Relaxed surfaces of Hf9GeTe17 (P3m1)

Miller indices refer to the conventional cell with roughly a = 11.9 Å, c = 6.9 Å. A slab's termination, or an adsorbate's site, needn't be the most stable one. Unless it was free, the lattice is the bulk crystal's, which may come from another functional.

A (0001) slab (2 Ge, 18 Hf and 34 Te atoms), relaxed in r2SCAN with the first 18 atoms held:
54
Lattice="11.9227 0 0 -5.9614 10.3254 0 0 0 25.4948" pbc="T T F"
Te 5.961 1.133 11.025
Te 0 4.577 10.987
Te 3.962 4.596 11.025
Te 7.961 4.596 11.025
Te -1.998 8.037 10.987
Te 1.998 8.037 10.987
Te 1.996 1.152 11.063
Te 9.927 1.152 11.063
Te 5.961 8.021 11.063
Te 0 6.884 14.432
Te 3.944 0.014 14.454
Te 7.978 0.014 14.454
Te 1.984 3.409 14.454
Te 5.961 3.442 14.478
Te 9.939 3.409 14.454
Te 4.001 6.903 14.454
Te 7.922 6.903 14.454
Ge 0 0 14.702
Te 3.946 0.016 7.515
Te 7.977 0.016 7.515
Te 1.987 3.41 7.515
Te 5.961 3.442 7.542
Te 9.936 3.41 7.515
Te 0 6.884 7.492
Te 4.002 6.9 7.515
Te 7.921 6.9 7.515
Ge 0 0 7.838
Hf -1.991 5.734 9.242
Hf 1.991 5.734 9.242
Hf 0 9.183 9.242
Hf 0 2.237 9.268
Hf 3.968 2.291 9.287
Hf 7.955 2.291 9.287
Hf 5.961 5.744 9.287
Hf -4.024 9.207 9.268
Hf 4.024 9.207 9.268
Hf 0 2.22 16.201
Hf 3.969 2.292 16.216
Hf 7.954 2.292 16.216
Hf -1.991 5.734 16.179
Hf 1.991 5.734 16.179
Hf 5.961 5.742 16.216
Hf -4.038 9.215 16.201
Hf 0 9.183 16.179
Hf 4.038 9.215 16.201
Te 0 4.582 17.927
Te -1.994 8.035 17.927
Te 1.994 8.035 17.927
Te 5.961 1.131 17.961
Te 2.008 1.159 17.989
Te 9.915 1.159 17.989
Te 3.96 4.597 17.961
Te 7.963 4.597 17.961
Te 5.961 8.007 17.989
